Relaxed point defects in MgSi2B12 (Pnma)

Each is one defect in a periodic cell, named by the atoms that it adds and removes. Nearby atoms may have rearranged, and its site needn't be the most stable one. Unless it was free, the lattice is the bulk crystal's, which may come from another functional.

One Si vacancy (B96Mg8Si15, charge +2), loosely relaxed in r2SCAN:
119
Lattice="0 6.1125 -8.3769 0 -6.1125 -8.3769 -11.0027 0 0" pbc="T T T"
B -7.428 -0.118 -16.519
B -1.868 0.094 -16.469
B -8.718 -0.564 -15.364
B -3.164 0.554 -15.351
B -3.211 -0.561 -13.951
B -8.664 0.553 -13.977
B -7.136 1.528 -13.853
Mg -4.714 1.526 -13.896
B -1.69 -1.53 -13.803
Si -6.393 -1.532 -13.673
Si -0.949 1.528 -13.415
B -4.432 -1.525 -13.037
B -9.912 1.528 -13.045
B -1.902 -0.105 -12.811
B -7.359 0.086 -12.85
B -9.109 -3.159 -12.328
B -3.641 -2.966 -12.281
B -3.638 -0.089 -12.281
B -9.113 0.079 -12.326
B -9.113 2.978 -12.325
B -3.638 3.147 -12.281
B -1.114 -1.533 -12.102
B -6.558 1.529 -12.094
Si -10.093 -1.537 -11.721
B -9.152 1.528 -11.496
Si -4.597 1.529 -11.448
B -3.876 -1.527 -11.265
B -7.807 -3.617 -11.182
B -2.346 -2.507 -11.169
Mg -6.255 -1.598 -11.24
B -2.339 -0.563 -11.169
B -7.773 0.551 -11.164
B -7.774 2.507 -11.162
B -2.339 3.623 -11.17
B -2.298 -3.62 -9.764
B -7.858 -2.492 -9.789
B -7.841 -0.543 -9.781
B -2.274 0.544 -9.778
B -2.272 2.511 -9.777
B -7.84 3.599 -9.783
Mg -0.795 -1.578 -9.705
B -9.403 -1.496 -9.688
B -9.403 4.553 -9.688
Mg -0.796 4.63 -9.704
B -3.823 -4.584 -9.617
B -3.8 1.528 -9.628
Si -10.121 -4.585 -9.502
Si -4.568 -1.533 -9.232
Si -4.568 4.591 -9.23
B -1.074 -4.584 -8.853
B -6.604 -1.532 -8.847
B -1.232 1.528 -8.764
B -6.603 4.59 -8.847
B -9.156 -2.955 -8.664
B -3.606 -3.16 -8.622
B -9.064 -0.152 -8.626
B -3.603 0.097 -8.628
B -3.603 2.959 -8.628
B -9.062 3.211 -8.626
B -1.868 -3.148 -8.091
B -7.428 -2.937 -8.143
B -7.384 -0.096 -8.128
B -1.863 0.073 -8.078
B -1.863 2.985 -8.078
B -7.383 3.155 -8.129
B -4.401 -4.584 -7.909
B -9.955 -1.507 -7.902
B -4.364 1.528 -7.92
B -9.953 4.565 -7.902
Si -6.449 -4.584 -7.526
Si -6.412 1.53 -7.519
Si -0.906 -1.533 -7.252
Si -0.905 4.593 -7.254
Mg -10.21 1.529 -7.191
Mg -10.252 -4.581 -7.059
B -1.63 -4.583 -7.074
B -7.181 -1.537 -7.131
B -1.626 1.529 -7.051
B -7.179 4.595 -7.13
B -3.164 -3.607 -6.973
B -8.72 -2.49 -6.989
B -8.706 -0.551 -6.971
B -3.169 0.548 -6.969
B -3.168 2.512 -6.968
B -8.705 3.61 -6.973
B -8.665 -3.61 -5.599
B -3.211 -2.496 -5.575
B -3.216 -0.564 -5.57
B -8.664 0.567 -5.596
B -8.665 2.489 -5.594
B -3.215 3.62 -5.572
B -7.12 1.528 -5.486
Mg -4.71 1.527 -5.494
B -1.691 -1.525 -5.425
Si -6.393 -1.525 -5.299
Si -0.917 1.528 -5.048
B -4.433 -1.53 -4.659
B -9.902 1.529 -4.672
B -7.359 -3.141 -4.472
B -7.369 0.091 -4.474
B -7.369 2.966 -4.473
B -1.902 -2.95 -4.434
B -1.902 -0.096 -4.439
B -1.901 3.153 -4.44
B -9.109 0.104 -3.951
B -3.642 -0.088 -3.903
B -1.114 -1.521 -3.724
B -6.573 1.528 -3.707
Si -10.09 -1.519 -3.346
Si -4.608 1.53 -3.074
B -9.328 1.529 -2.956
B -3.876 -1.528 -2.887
Mg -6.254 -1.448 -2.862
B -2.347 -0.546 -2.79
B -7.807 0.563 -2.807
B -7.857 -0.564 -1.41
B -2.299 0.565 -1.389
B -9.155 -0.099 -0.286
B -3.606 0.105 -0.246

One Si vacancy (B96Mg8Si15, charge -2, atomic moments summing to 1.2 μB), loosely relaxed in r2SCAN:
119
Lattice="0 6.1125 -8.3769 0 -6.1125 -8.3769 -11.0027 0 0" pbc="T T T"
B -7.417 -0.102 -16.52
B -1.883 0.095 -16.472
B -8.71 -0.543 -15.372
B -3.177 0.554 -15.348
B -8.662 0.563 -13.991
B -3.221 -0.56 -13.934
B -7.135 1.528 -13.86
Mg -4.709 1.526 -13.887
B -1.679 -1.523 -13.827
Si -6.402 -1.522 -13.663
Si -0.953 1.528 -13.446
B -9.903 1.528 -13.091
B -4.434 -1.517 -13.007
B -1.903 -0.107 -12.799
B -7.398 0.093 -12.84
B -9.108 -3.176 -12.332
B -3.63 -2.956 -12.254
B -3.629 -0.087 -12.252
B -9.141 0.099 -12.346
B -9.14 2.958 -12.345
B -3.629 3.144 -12.254
B -1.113 -1.528 -12.069
B -6.61 1.528 -12.073
Si -10.098 -1.574 -11.729
B -9.453 1.528 -11.36
Si -4.625 1.53 -11.437
B -7.799 -3.616 -11.189
Mg -6.265 -1.479 -11.226
B -3.862 -1.527 -11.234
B -7.87 0.584 -11.17
B -7.871 2.474 -11.169
B -2.316 -2.495 -11.114
B -2.318 -0.574 -11.116
B -2.317 3.632 -11.118
Mg -10.976 0.169 -10.109
Mg -10.978 2.888 -10.109
B -2.302 -3.615 -9.761
B -7.845 -2.496 -9.791
B -7.854 -0.55 -9.772
B -7.856 3.606 -9.775
B -9.388 -1.537 -9.689
B -2.343 0.564 -9.718
B -2.342 2.492 -9.717
B -9.389 4.594 -9.689
B -3.82 -4.584 -9.604
B -3.849 1.529 -9.597
Si -10.146 -4.584 -9.49
Si -4.574 -1.539 -9.215
Si -4.575 4.595 -9.216
B -1.1 -4.584 -8.845
B -6.606 -1.533 -8.844
B -6.607 4.59 -8.845
B -9.16 -2.97 -8.672
B -1.195 1.529 -8.708
B -3.609 -3.164 -8.616
B -9.094 -0.185 -8.612
B -3.641 0.097 -8.595
B -3.641 2.961 -8.594
B -9.095 3.242 -8.613
B -1.883 -3.15 -8.094
B -7.416 -2.953 -8.144
B -7.4 -0.114 -8.119
B -7.401 3.172 -8.12
B -1.917 0.083 -8.045
B -1.917 2.975 -8.045
B -4.408 -4.584 -7.906
B -9.959 -1.551 -7.897
B -4.427 1.529 -7.894
B -9.96 4.609 -7.897
Si -6.436 -4.583 -7.536
Si -6.448 1.53 -7.516
Si -0.932 -1.543 -7.365
Si -0.932 4.601 -7.365
Mg -10.242 1.53 -7.338
Mg -10.281 -4.58 -7.072
B -1.666 -4.584 -7.072
B -7.181 -1.546 -7.13
B -7.182 4.604 -7.131
B -3.177 -3.607 -6.969
B -8.711 -2.511 -6.996
B -8.712 -0.595 -6.968
B -1.701 1.529 -7.016
B -8.714 3.654 -6.97
B -3.211 0.548 -6.939
B -3.21 2.511 -6.938
B -8.662 -3.621 -5.613
B -3.219 -2.497 -5.559
B -8.684 0.56 -5.609
B -8.685 2.497 -5.608
B -3.228 -0.575 -5.546
B -7.141 1.529 -5.498
Mg -4.735 1.525 -5.479
B -3.228 3.631 -5.548
B -1.678 -1.532 -5.45
Si -6.402 -1.535 -5.282
Si -0.941 1.528 -5.046
B -9.914 1.529 -4.685
B -4.433 -1.538 -4.631
B -7.398 -3.149 -4.462
B -7.375 0.094 -4.483
B -7.375 2.964 -4.481
B -1.903 -2.948 -4.423
B -1.902 -0.112 -4.417
B -1.903 3.169 -4.418
B -9.108 0.122 -3.956
B -3.629 -0.099 -3.876
B -1.113 -1.527 -3.692
B -6.574 1.529 -3.721
Si -10.097 -1.481 -3.352
Si -4.602 1.529 -3.06
Mg -6.266 -1.566 -2.851
B -3.862 -1.528 -2.858
B -9.328 1.529 -2.949
B -7.799 0.563 -2.814
B -2.316 -0.56 -2.736
B -7.846 -0.561 -1.413
B -2.303 0.558 -1.385
B -9.16 -0.085 -0.295
B -3.609 0.108 -0.24

One Si vacancy (B96Mg8Si15, charge -4), loosely relaxed in r2SCAN:
119
Lattice="0 6.1125 -8.3769 0 -6.1125 -8.3769 -11.0027 0 0" pbc="T T T"
B -7.394 -0.084 -16.508
B -1.88 0.093 -16.473
B -8.692 -0.516 -15.365
B -3.174 0.554 -15.352
B -8.649 0.572 -13.983
B -3.22 -0.56 -13.934
Mg -4.706 1.525 -13.886
B -1.68 -1.523 -13.834
B -7.122 1.529 -13.849
Si -6.406 -1.52 -13.657
Si -0.944 1.528 -13.438
B -9.89 1.529 -13.08
B -4.437 -1.519 -13.01
B -1.904 -0.109 -12.798
B -7.392 0.095 -12.831
B -9.112 -3.175 -12.334
B -3.629 -2.956 -12.259
B -3.633 -0.088 -12.254
B -9.136 0.097 -12.335
B -9.134 2.96 -12.333
B -3.633 3.145 -12.256
B -1.113 -1.526 -12.07
B -6.61 1.529 -12.066
Si -10.097 -1.574 -11.704
Si -4.635 1.53 -11.431
B -9.44 1.529 -11.346
B -7.796 -3.621 -11.19
Mg -6.293 -1.484 -11.219
B -3.868 -1.528 -11.239
B -7.865 0.575 -11.158
B -7.865 2.483 -11.156
B -2.317 -2.491 -11.12
B -2.327 -0.569 -11.114
B -2.324 3.627 -11.117
Mg -10.886 0.215 -10.003
Mg -10.891 2.841 -10.001
B -2.3 -3.614 -9.763
B -7.838 -2.52 -9.78
B -7.868 -0.568 -9.753
B -7.867 3.624 -9.755
B -9.368 -1.564 -9.665
B -2.376 0.567 -9.719
B -2.375 2.489 -9.718
B -9.366 4.62 -9.665
B -3.818 -4.584 -9.608
B -3.882 1.529 -9.59
Si -10.136 -4.585 -9.495
Si -4.583 -1.545 -9.212
Si -4.583 4.6 -9.215
B -1.095 -4.585 -8.845
B -6.61 -1.543 -8.838
B -1.215 1.528 -8.762
B -6.609 4.6 -8.837
B -9.143 -2.996 -8.663
B -3.605 -3.164 -8.62
B -9.141 -0.17 -8.615
B -3.667 0.098 -8.596
B -3.667 2.959 -8.595
B -9.141 3.227 -8.615
B -1.879 -3.149 -8.095
B -7.396 -2.97 -8.132
B -7.425 -0.131 -8.113
B -1.939 0.087 -8.061
B -1.938 2.971 -8.06
B -7.424 3.189 -8.114
B -4.4 -4.584 -7.906
B -9.934 -1.586 -7.883
B -4.457 1.529 -7.888
B -9.932 4.644 -7.883
Mg -10.185 1.531 -7.615
Si -6.416 -4.583 -7.519
Si -6.476 1.529 -7.517
Si -0.927 -1.537 -7.38
Si -0.924 4.599 -7.377
Mg -10.26 -4.58 -7.067
B -1.661 -4.585 -7.074
B -7.18 -1.555 -7.126
B -7.179 4.612 -7.126
B -3.173 -3.608 -6.973
B -8.695 -2.537 -6.989
B -8.716 -0.622 -6.972
B -1.706 1.529 -7.044
B -8.716 3.681 -6.973
B -3.222 0.55 -6.948
B -3.222 2.51 -6.946
B -8.65 -3.627 -5.603
B -3.219 -2.496 -5.56
B -3.229 -0.573 -5.551
B -8.696 0.549 -5.619
B -8.697 2.509 -5.618
B -3.229 3.629 -5.552
B -1.679 -1.533 -5.457
B -7.155 1.529 -5.502
Mg -4.757 1.525 -5.497
Si -6.404 -1.536 -5.279
Si -0.934 1.528 -5.086
B -9.916 1.529 -4.695
B -4.436 -1.536 -4.633
B -7.392 -3.15 -4.452
B -7.383 0.096 -4.487
B -7.382 2.962 -4.485
B -1.904 -2.947 -4.423
B -1.898 -0.109 -4.426
B -1.9 3.166 -4.426
B -9.113 0.121 -3.958
B -3.627 -0.099 -3.881
B -1.112 -1.53 -3.693
B -6.578 1.529 -3.728
Si -10.096 -1.478 -3.328
Si -4.604 1.529 -3.07
B -9.329 1.529 -2.955
B -3.866 -1.527 -2.863
Mg -6.292 -1.562 -2.842
B -7.796 0.568 -2.815
B -2.316 -0.563 -2.742
B -7.836 -0.538 -1.402
B -2.302 0.557 -1.387
B -9.142 -0.06 -0.286
B -3.606 0.108 -0.244

One Si vacancy (B96Mg8Si15, charge +1, atomic moments summing to 0.5 μB), loosely relaxed in r2SCAN:
119
Lattice="0 6.1125 -8.3769 0 -6.1125 -8.3769 -11.0027 0 0" pbc="T T T"
B -7.427 -0.117 -16.518
B -1.857 0.09 -16.467
B -8.72 -0.572 -15.366
B -3.158 0.553 -15.35
B -8.665 0.55 -13.975
B -3.214 -0.564 -13.949
B -7.136 1.528 -13.859
Mg -4.712 1.526 -13.894
B -1.693 -1.533 -13.803
Si -6.393 -1.529 -13.675
Si -0.949 1.528 -13.405
B -4.434 -1.528 -13.032
B -9.909 1.528 -13.037
B -7.357 0.087 -12.851
B -1.906 -0.107 -12.809
B -9.113 -3.16 -12.332
B -3.639 -2.968 -12.277
B -3.642 -0.091 -12.278
B -9.108 0.081 -12.32
B -9.109 2.976 -12.319
B -3.642 3.149 -12.28
B -1.117 -1.532 -12.099
B -6.556 1.529 -12.104
Si -10.091 -1.534 -11.709
B -9.147 1.528 -11.478
Si -4.602 1.53 -11.453
B -3.876 -1.531 -11.26
B -7.81 -3.616 -11.184
B -2.34 -2.506 -11.164
Mg -6.255 -1.608 -11.235
B -2.349 -0.556 -11.163
B -7.761 0.551 -11.166
B -7.762 2.507 -11.164
B -2.349 3.615 -11.166
B -2.287 -3.616 -9.76
B -7.859 -2.489 -9.787
B -7.825 -0.541 -9.778
B -2.298 0.563 -9.763
B -2.298 2.495 -9.761
B -7.826 3.596 -9.78
B -9.394 -1.478 -9.681
Mg -0.795 -1.48 -9.699
B -9.396 4.536 -9.682
Mg -0.795 4.53 -9.7
B -3.811 -4.584 -9.613
B -3.826 1.529 -9.619
Si -10.12 -4.584 -9.502
Si -4.567 -1.534 -9.223
Si -4.568 4.591 -9.223
B -1.068 -4.584 -8.848
B -6.597 -1.538 -8.844
B -1.171 1.531 -8.791
B -6.598 4.594 -8.844
B -9.157 -2.947 -8.664
B -3.597 -3.16 -8.62
B -9.039 -0.103 -8.631
B -3.619 0.103 -8.622
B -3.62 2.955 -8.621
B -9.04 3.162 -8.632
B -1.857 -3.145 -8.088
B -7.426 -2.939 -8.141
B -7.369 -0.103 -8.123
B -1.888 0.089 -8.08
B -1.889 2.97 -8.078
B -7.37 3.16 -8.124
B -4.394 -4.584 -7.906
B -9.947 -1.486 -7.909
B -4.396 1.529 -7.909
B -9.947 4.545 -7.909
Si -6.451 -4.585 -7.532
Si -6.411 1.529 -7.515
Si -0.904 -1.516 -7.258
Mg -10.251 1.527 -7.31
Si -0.904 4.575 -7.256
Mg -10.247 -4.581 -7.06
B -1.625 -4.584 -7.072
B -7.176 -1.54 -7.131
B -1.651 1.53 -7.062
B -7.176 4.597 -7.131
B -3.157 -3.606 -6.971
B -8.72 -2.482 -6.99
B -8.696 -0.544 -6.978
B -3.184 0.553 -6.969
B -3.184 2.508 -6.967
B -8.699 3.602 -6.98
B -8.666 -3.608 -5.597
B -3.213 -2.492 -5.574
B -3.221 -0.559 -5.568
B -8.67 0.573 -5.606
B -8.671 2.483 -5.604
B -3.221 3.616 -5.57
B -7.126 1.529 -5.488
Mg -4.72 1.526 -5.503
B -1.692 -1.522 -5.426
Si -6.394 -1.527 -5.298
Si -0.917 1.529 -5.072
B -4.434 -1.526 -4.655
B -9.907 1.529 -4.681
B -7.357 -3.143 -4.474
B -7.374 0.093 -4.477
B -7.374 2.965 -4.476
B -1.906 -2.948 -4.434
B -1.9 -0.092 -4.438
B -1.901 3.15 -4.438
B -9.113 0.105 -3.956
B -3.639 -0.086 -3.899
B -1.116 -1.523 -3.723
B -6.576 1.529 -3.708
Si -10.09 -1.52 -3.334
Si -4.609 1.529 -3.06
B -9.33 1.529 -2.958
B -3.876 -1.524 -2.883
Mg -6.254 -1.439 -2.858
B -2.34 -0.547 -2.785
B -7.81 0.563 -2.809
B -7.859 -0.569 -1.409
B -2.288 0.56 -1.385
B -9.157 -0.108 -0.286
B -3.597 0.104 -0.244

One Si vacancy (B96Mg8Si15, charge -1, atomic moments summing to 0.6 μB), loosely relaxed in r2SCAN:
119
Lattice="0 6.1125 -8.3769 0 -6.1125 -8.3769 -11.0027 0 0" pbc="T T T"
B -7.438 -0.118 -16.529
B -1.881 0.095 -16.474
B -8.717 -0.558 -15.368
B -3.179 0.553 -15.349
B -8.667 0.561 -13.995
B -3.219 -0.561 -13.938
B -7.145 1.528 -13.865
Mg -4.712 1.526 -13.893
B -1.675 -1.525 -13.827
Si -6.397 -1.519 -13.66
Si -0.955 1.529 -13.451
B -9.91 1.528 -13.099
B -4.431 -1.518 -13.009
B -1.903 -0.106 -12.802
B -7.402 0.093 -12.841
B -9.146 0.099 -12.35
B -9.099 -3.176 -12.326
B -3.627 -2.957 -12.254
B -3.631 -0.087 -12.257
B -9.147 2.957 -12.349
B -3.63 3.144 -12.259
B -1.111 -1.526 -12.069
B -6.614 1.528 -12.08
Si -10.092 -1.577 -11.74
B -9.463 1.528 -11.375
Si -4.63 1.53 -11.442
B -7.798 -3.611 -11.18
Mg -6.257 -1.471 -11.225
B -3.861 -1.53 -11.237
B -7.875 0.594 -11.173
B -7.876 2.464 -11.171
B -2.313 -2.496 -11.114
B -2.327 -0.577 -11.124
B -2.326 3.635 -11.126
Mg -0.039 0.143 -10.189
Mg -0.042 2.913 -10.187
B -2.3 -3.616 -9.762
B -7.854 -2.478 -9.792
B -7.85 -0.526 -9.771
B -7.852 3.581 -9.773
B -9.401 -1.494 -9.683
B -2.36 0.558 -9.731
B -2.36 2.499 -9.729
B -9.402 4.552 -9.683
B -3.817 -4.584 -9.605
B -3.863 1.529 -9.597
Si -10.156 -4.584 -9.502
Si -4.573 -1.542 -9.219
Si -4.574 4.599 -9.22
B -1.1 -4.584 -8.845
B -6.603 -1.53 -8.844
B -6.604 4.586 -8.845
B -9.172 -2.949 -8.669
B -1.243 1.529 -8.729
B -3.607 -3.164 -8.618
B -9.049 -0.147 -8.588
B -3.643 0.095 -8.595
B -3.644 2.963 -8.594
B -9.05 3.206 -8.588
B -7.437 -2.938 -8.152
B -1.881 -3.15 -8.096
B -7.38 -0.109 -8.109
B -1.914 0.077 -8.054
B -1.915 2.981 -8.053
B -7.381 3.166 -8.111
B -4.412 -4.584 -7.91
B -9.967 -1.511 -7.9
B -4.411 1.529 -7.887
B -9.967 4.569 -7.901
Si -6.444 -4.584 -7.532
Si -6.427 1.529 -7.497
Si -0.932 -1.545 -7.364
Si -0.932 4.603 -7.364
Mg -10.262 1.529 -7.237
Mg -10.293 -4.578 -7.067
B -1.669 -4.584 -7.072
B -7.171 -1.551 -7.125
B -7.172 4.609 -7.127
B -3.178 -3.606 -6.971
B -8.717 -2.495 -6.992
B -8.7 -0.581 -6.953
B -1.69 1.529 -7.021
B -8.701 3.641 -6.955
B -3.199 0.546 -6.94
B -3.199 2.514 -6.938
B -8.667 -3.618 -5.616
B -3.217 -2.496 -5.563
B -8.663 0.566 -5.598
B -8.664 2.492 -5.596
B -3.221 -0.575 -5.547
B -7.123 1.53 -5.48
Mg -4.712 1.525 -5.462
B -3.222 3.631 -5.548
B -1.674 -1.531 -5.45
Si -6.398 -1.538 -5.278
Si -0.938 1.528 -5.032
B -9.904 1.53 -4.68
B -4.43 -1.537 -4.633
B -7.402 -3.149 -4.463
B -7.363 0.093 -4.471
B -7.363 2.966 -4.469
B -1.902 -2.949 -4.426
B -1.898 -0.113 -4.415
B -1.899 3.17 -4.416
B -9.099 0.123 -3.951
B -3.626 -0.098 -3.876
B -1.11 -1.529 -3.691
B -6.566 1.53 -3.703
Si -10.09 -1.477 -3.367
Si -4.597 1.529 -3.06
Mg -6.259 -1.574 -2.851
B -3.861 -1.526 -2.861
B -9.323 1.529 -2.944
B -7.797 0.558 -2.806
B -2.314 -0.558 -2.735
B -7.855 -0.58 -1.415
B -2.301 0.559 -1.387
B -9.172 -0.106 -0.292
B -3.607 0.108 -0.242

One Si vacancy (B96Mg8Si15, charge -3, atomic moments summing to 0.6 μB), loosely relaxed in r2SCAN:
119
Lattice="0 6.1125 -8.3769 0 -6.1125 -8.3769 -11.0027 0 0" pbc="T T T"
B -7.412 -0.1 -16.518
B -1.878 0.094 -16.473
B -8.704 -0.544 -15.369
B -3.175 0.554 -15.35
B -8.658 0.564 -13.992
B -3.22 -0.561 -13.936
B -7.133 1.528 -13.864
Mg -4.709 1.526 -13.889
B -1.678 -1.524 -13.832
Si -6.401 -1.521 -13.659
Si -0.95 1.528 -13.438
B -9.897 1.529 -13.089
B -4.434 -1.519 -13.009
B -1.904 -0.108 -12.799
B -7.395 0.094 -12.841
B -9.112 -3.174 -12.328
B -3.628 -2.957 -12.257
B -3.632 -0.088 -12.255
B -9.137 0.1 -12.344
B -9.137 2.957 -12.343
B -3.632 3.146 -12.257
B -1.113 -1.525 -12.069
B -6.609 1.528 -12.082
Si -10.096 -1.565 -11.713
B -9.443 1.528 -11.356
Si -4.634 1.53 -11.439
B -7.801 -3.616 -11.184
Mg -6.274 -1.475 -11.223
B -3.864 -1.529 -11.238
B -7.862 0.585 -11.172
B -7.863 2.473 -11.17
B -2.314 -2.493 -11.118
B -2.326 -0.569 -11.115
B -2.325 3.627 -11.117
Mg -10.933 0.213 -10.04
Mg -10.937 2.845 -10.043
B -2.299 -3.615 -9.763
B -7.844 -2.494 -9.786
B -7.849 -0.544 -9.762
B -7.85 3.599 -9.764
B -9.377 -1.522 -9.673
B -2.376 0.57 -9.72
B -2.376 2.487 -9.719
B -9.378 4.58 -9.673
B -3.816 -4.584 -9.606
B -3.884 1.529 -9.592
Si -10.139 -4.585 -9.49
Si -4.578 -1.545 -9.214
Si -4.579 4.601 -9.215
B -1.096 -4.584 -8.845
B -6.603 -1.538 -8.84
B -1.211 1.529 -8.756
B -6.604 4.594 -8.841
B -9.157 -2.965 -8.667
B -3.605 -3.164 -8.619
B -9.082 -0.135 -8.603
B -3.665 0.098 -8.596
B -3.665 2.959 -8.595
B -9.083 3.193 -8.604
B -1.878 -3.148 -8.095
B -7.412 -2.955 -8.142
B -7.393 -0.121 -8.109
B -1.94 0.089 -8.061
B -1.94 2.969 -8.06
B -7.393 3.178 -8.11
B -4.405 -4.584 -7.908
B -9.946 -1.538 -7.896
B -4.449 1.529 -7.885
B -9.946 4.595 -7.897
Si -6.435 -4.584 -7.534
Mg -10.256 1.528 -7.46
Si -6.456 1.529 -7.506
Si -0.929 -1.53 -7.378
Si -0.929 4.588 -7.378
Mg -10.274 -4.579 -7.068
B -1.663 -4.584 -7.073
B -7.173 -1.552 -7.127
B -7.174 4.609 -7.128
B -3.174 -3.607 -6.972
B -8.705 -2.51 -6.993
B -8.702 -0.597 -6.966
B -1.712 1.529 -7.039
B -8.704 3.655 -6.967
B -3.221 0.549 -6.945
B -3.221 2.51 -6.944
B -8.659 -3.622 -5.613
B -3.219 -2.495 -5.561
B -8.686 0.559 -5.61
B -8.687 2.498 -5.608
B -3.228 3.629 -5.551
B -1.678 -1.531 -5.455
B -3.228 -0.572 -5.55
B -7.146 1.529 -5.491
Mg -4.742 1.526 -5.485
Si -6.402 -1.536 -5.279
Si -0.937 1.529 -5.069
B -9.915 1.529 -4.688
B -4.434 -1.536 -4.633
B -7.395 -3.15 -4.463
B -7.379 0.094 -4.478
B -7.378 2.964 -4.476
B -1.904 -2.947 -4.424
B -1.899 -0.11 -4.423
B -1.9 3.168 -4.423
B -9.113 0.119 -3.953
B -3.627 -0.098 -3.879
B -1.112 -1.53 -3.692
B -6.577 1.529 -3.716
Si -10.096 -1.49 -3.336
Si -4.604 1.529 -3.058
B -3.864 -1.526 -2.862
B -9.329 1.529 -2.949
Mg -6.275 -1.571 -2.848
B -7.801 0.562 -2.81
B -2.315 -0.561 -2.74
B -7.845 -0.564 -1.408
B -2.3 0.558 -1.387
B -9.157 -0.09 -0.29
B -3.605 0.108 -0.243

One B vacancy (B95Mg8Si16, charge +1), loosely relaxed in r2SCAN:
119
Lattice="0 6.1125 -8.3769 0 -6.1125 -8.3769 -11.0027 0 0" pbc="T T T"
B -7.431 -0.12 -16.551
B -1.88 0.088 -16.448
B -8.722 -0.54 -15.377
B -3.181 0.548 -15.313
B -8.712 0.607 -14.011
B -3.21 -0.556 -13.929
B -1.683 -1.526 -13.794
Mg -4.912 1.523 -13.81
Si -6.375 -1.409 -13.718
Si -0.942 1.528 -13.393
B -4.427 -1.512 -13.03
B -9.929 1.527 -13.008
B -7.29 0.319 -12.883
B -7.287 2.745 -12.876
B -1.9 -0.101 -12.798
B -9.052 0.138 -12.368
B -9.05 2.919 -12.37
B -9.104 -3.163 -12.336
B -3.637 -2.96 -12.269
B -3.625 -0.084 -12.262
B -3.625 3.14 -12.263
B -1.095 -1.52 -12.096
B -6.496 1.53 -11.889
Si -10.043 -1.513 -11.745
Si -4.561 1.528 -11.39
B -9.32 1.529 -11.328
B -7.799 -3.611 -11.191
Mg -6.26 -1.469 -11.236
B -3.872 -1.522 -11.248
B -2.33 3.61 -11.151
B -2.341 -2.496 -11.149
B -2.331 -0.553 -11.149
B -7.793 0.586 -11.137
B -7.796 2.474 -11.137
B -7.863 -2.49 -9.809
B -7.856 -0.563 -9.783
B -7.856 3.616 -9.783
B -2.316 -3.606 -9.739
B -9.386 -1.522 -9.694
Mg -0.765 -1.502 -9.701
B -2.273 0.557 -9.744
B -2.272 2.498 -9.743
B -9.386 4.576 -9.694
Mg -0.764 4.552 -9.701
B -3.855 -4.585 -9.595
B -3.777 1.528 -9.595
Si -10.135 -4.586 -9.51
Si -10.099 1.527 -9.486
Si -4.573 -1.517 -9.219
Si -4.574 4.572 -9.221
B -6.613 -1.52 -8.855
B -6.613 4.574 -8.855
B -1.102 -4.585 -8.838
B -1.053 1.528 -8.835
B -9.166 -2.964 -8.686
B -9.14 -0.093 -8.664
B -9.14 3.147 -8.664
B -3.619 -3.148 -8.593
B -3.587 0.103 -8.61
B -3.588 2.953 -8.609
B -7.431 -2.939 -8.175
B -1.88 -3.145 -8.071
B -7.4 -0.106 -8.132
B -1.852 0.089 -8.075
B -1.852 2.967 -8.074
B -7.401 3.161 -8.133
Si -6.416 -4.585 -7.944
B -4.381 -4.585 -7.856
B -9.941 -1.533 -7.91
B -4.382 1.528 -7.904
B -9.941 4.587 -7.909
Si -6.421 1.527 -7.536
Si -0.896 -1.532 -7.252
Si -0.896 4.589 -7.254
B -7.191 -1.542 -7.153
B -7.19 4.597 -7.153
Mg -10.264 -4.589 -7.058
Mg -10.238 1.53 -7.055
B -1.619 1.528 -7.057
B -1.652 -4.584 -7.049
B -8.722 -2.52 -7.002
B -8.708 -0.571 -6.999
B -3.152 0.553 -6.964
B -3.152 2.505 -6.963
B -8.71 3.627 -7
B -3.181 -3.603 -6.935
B -8.711 -3.668 -5.633
B -3.21 -2.502 -5.554
B -3.208 -0.565 -5.562
B -8.656 0.55 -5.607
B -8.657 2.503 -5.605
B -3.207 3.619 -5.564
B -7.099 1.528 -5.499
Mg -4.705 1.524 -5.516
B -1.683 -1.531 -5.418
Si -6.373 -1.644 -5.344
Si -0.932 1.528 -5.028
B -4.427 -1.545 -4.653
B -9.896 1.527 -4.667
B -7.382 0.057 -4.475
B -7.382 2.998 -4.474
B -1.901 -2.956 -4.423
B -1.896 -0.106 -4.421
B -1.896 3.162 -4.421
B -9.104 0.104 -3.96
B -3.637 -0.096 -3.891
B -1.095 -1.537 -3.72
B -6.561 1.528 -3.731
Si -10.045 -1.543 -3.365
Si -4.605 1.528 -3.078
B -9.325 1.527 -2.962
Mg -6.259 -1.577 -2.856
B -3.871 -1.534 -2.872
B -2.341 -0.559 -2.77
B -7.798 0.555 -2.816
B -7.862 -0.57 -1.429
B -2.317 0.548 -1.364
B -9.166 -0.096 -0.309
B -3.619 0.09 -0.217
